Relaxed crystal structures

Na3MnF6 (P21/c), relaxed in r2SCAN+U:
{"group": "P2_1/n", "cell": {"a": 5.407, "b": 5.649, "c": 8.105, "beta": 88.18}, "sites": [["Mn", "2a", 0, 0, 0], ["Na", "2d", 0, 0, 0.5], ["Na", "4e", 0.5139, 0.9393, 0.2527], ["F", "4e", 0.1231, 0.0598, 0.2373], ["F", "4e", 0.7199, 0.1748, 0.0607], ["F", "4e", 0.1653, 0.2788, 0.9311]]}

Na3MnF6 (P21/c), relaxed in r2SCAN+U:
{"group": "P2_1/c", "cell": {"a": 5.446, "b": 5.801, "c": 9.373, "beta": 123.32}, "sites": [["Na", "2a", 0, 0, 0], ["Na", "4e", 0.2127, 0.0646, 0.7382], ["Mn", "2d", 0.5, 0, 0.5], ["F", "4e", 0.1767, 0.1725, 0.4582], ["F", "4e", 0.2288, 0.7112, 0.4121], ["F", "4e", 0.4026, 0.064, 0.2785]]}

K2Mn3F12 (R3m), relaxed in r2SCAN+U:
{"group": "R3m", "cell": {"a": 5.657, "c": 31.887}, "sites": [["Mn", "3a", 0, 0, 0], ["Mn", "3a", 0, 0, 0.9144], ["Mn", "3a", "2/3", "1/3", 0.0695], ["F", "9b", 0.3454, 0.1727, 0.0373], ["F", "9b", 0.144, 0.288, 0.9528], ["F", "9b", 0.2972, 0.1486, 0.8831], ["F", "9b", 0.5154, 0.0308, 0.1028], ["K", "3a", 0, 0, 0.1077], ["K", "3a", "1/3", "2/3", 0.1649]]}

Tl2Mn3F12 (R-3m), relaxed in r2SCAN+U:
{"group": "R-3m", "cell": {"a": 5.587, "c": 28.473}, "sites": [["Tl", "6c", 0, 0, 0.1373], ["Mn", "3a", 0, 0, 0], ["Mn", "6c", 0, 0, 0.4114], ["F", "18h", 0.152, 0.848, 0.4478], ["F", "18h", 0.1582, 0.8418, 0.6254]]}
